Relaxed structures from a DFT study of Al on Ti's site in TiO2 (P42/mnm)

They can include metastable forms, forms that only their symmetry keeps from distorting, and reference structures, such as a clean host or a free molecule. Many lattices were held, and may come from another functional. Learned potentials proposed many of the starting structures, and made any amorphous part.

A supercell with the defect (1 Al, 96 O and 47 Ti atoms, charge -1), relaxed in r2SCAN:
144
Lattice="0 9.1924 8.8595 9.1924 0 -8.8595 0 9.1924 -8.8595" pbc="T T T"
O 7.795 7.795 -14.765
Ti 9.189 9.188 -14.804
O 8.295 10.09 -13.302
Ti 9.189 4.591 -11.813
O 7.794 7.793 -11.815
Ti 4.586 9.187 -11.812
O 5.995 10.588 -11.814
O 7.794 12.388 -11.812
Ti 9.184 13.785 -11.812
O 8.296 5.498 -10.337
Ti 6.898 6.899 -10.341
O 5.494 8.293 -10.337
O 3.696 10.087 -10.336
O 8.291 10.09 -10.339
Ti 6.893 11.478 -10.338
O 5.495 12.888 -10.334
O 8.298 14.688 -10.336
O 7.798 3.202 -8.862
O 6 6 -8.861
O 3.197 7.792 -8.86
O 7.794 7.794 -8.858
Ti 4.595 9.187 -8.859
Ti 9.187 9.188 -8.86
O 5.993 10.587 -8.859
O 7.794 12.387 -8.86
O 7.815 17.007 -8.857
O 8.308 0.89 -7.426
Ti 6.961 2.256 -7.39
O 5.499 3.699 -7.382
O 3.697 5.495 -7.381
O 8.295 5.497 -7.382
Ti 2.242 6.948 -7.389
Ti 6.891 6.891 -7.38
O 0.887 8.304 -7.426
O 5.493 8.292 -7.382
O 3.693 10.084 -7.384
O 8.292 10.091 -7.381
Ti 2.258 11.45 -7.405
Ti 6.899 11.487 -7.381
O 5.495 12.888 -7.385
O 8.296 14.684 -7.383
Ti 6.912 16.102 -7.404
Ti 4.598 4.597 -5.951
O 6.003 1.393 -5.911
O 3.197 3.195 -5.907
O 7.802 3.194 -5.905
O 1.392 5.998 -5.909
O 5.998 5.997 -5.902
O 3.191 7.798 -5.907
O 7.794 7.794 -5.906
Ti 4.589 9.189 -5.907
O 1.396 10.589 -5.902
O 5.994 10.588 -5.907
O 3.194 12.387 -5.913
O 7.794 12.387 -5.905
Ti 4.593 13.786 -5.899
Ti 9.188 13.785 -5.907
O 5.997 15.189 -5.91
O 3.704 0.903 -4.43
Ti 2.324 2.323 -4.416
Ti 6.881 2.304 -4.434
O 0.903 3.702 -4.429
O 5.499 3.694 -4.428
O 3.695 5.496 -4.429
O 8.294 5.494 -4.43
Ti 2.304 6.874 -4.434
Ti 6.893 6.893 -4.42
O 0.897 8.292 -4.442
O 5.493 8.293 -4.43
O 3.701 10.093 -4.43
O 8.294 10.09 -4.417
Ti 2.316 11.509 -4.442
Ti 6.874 11.494 -4.426
O 0.902 12.894 -4.429
O 5.496 12.886 -4.431
O 3.694 14.69 -4.432
O 8.292 14.684 -4.431
Ti 2.304 16.071 -4.425
Ti 6.888 16.08 -4.441
O 5.492 17.484 -4.429
Ti 4.614 4.611 -2.961
O 1.398 5.996 -2.953
O 3.198 7.795 -2.955
O 7.798 7.797 -2.955
Ti 0.007 9.196 -2.982
Ti 4.595 9.189 -2.952
O 1.4 10.591 -2.956
O 6 10.586 -2.95
O 3.196 12.388 -2.955
O 7.8 12.385 -2.954
O 1.392 15.191 -2.952
O 5.998 15.19 -2.956
O 3.19 16.992 -2.951
O 3.197 3.196 -2.946
O 6 5.999 -2.95
Ti 4.6 13.793 -2.909
Ti 2.274 2.276 -1.459
O 0.896 3.698 -1.476
O 3.699 5.497 -1.475
Ti 2.297 6.901 -1.479
Ti 6.931 6.93 -1.451
O 0.9 8.293 -1.479
O 5.498 8.299 -1.476
O 3.698 10.092 -1.478
Ti 6.954 11.44 -1.471
Ti 2.296 11.488 -1.481
O 0.898 12.887 -1.478
O 5.497 12.89 -1.478
O 3.695 14.687 -1.478
Ti 2.237 16.137 -1.47
O 8.306 10.081 -1.434
O 0.885 17.496 -1.434
O 1.376 1.376 -0.002
O 3.186 3.187 0.002
Ti 0.008 4.61 0
Ti 4.589 4.59 0
O 1.4 5.998 0.001
O 6.006 6.005 -0.002
O 3.2 7.798 -0.002
Ti 4.605 9.205 0
Al 9.19 9.19 0
O 1.397 10.589 -0.002
O 5.996 10.593 0.001
O 3.192 12.383 0.001
Ti 0.001 13.782 0
Ti 4.59 13.784 0
O 1.396 15.183 0.001
O 0.894 3.696 1.476
O 3.699 5.499 1.474
Ti 2.306 6.913 1.478
O 0.902 8.296 1.478
O 5.496 8.297 1.476
O 3.698 10.091 1.478
Ti 2.287 11.477 1.481
O 0.897 12.885 1.478
Ti 0.006 4.598 2.953
O 1.399 5.997 2.951
O 3.198 7.797 2.956
Ti 0.002 9.195 2.982
Ti 4.605 9.196 2.953
O 1.4 10.592 2.958
O 0.898 8.294 4.442
Ti 0.008 9.201 5.943
O 1.399 10.591 5.903

The perfect crystal (TiO2), relaxed in r2SCAN with the lattice held:
{"group": "P4_2/mnm", "cell": {"a": 4.596, "c": 2.953}, "sites": [["O", "4f", 0.1956, 0.8044, 0.5], ["Ti", "2a", 0, 0, 0]]}
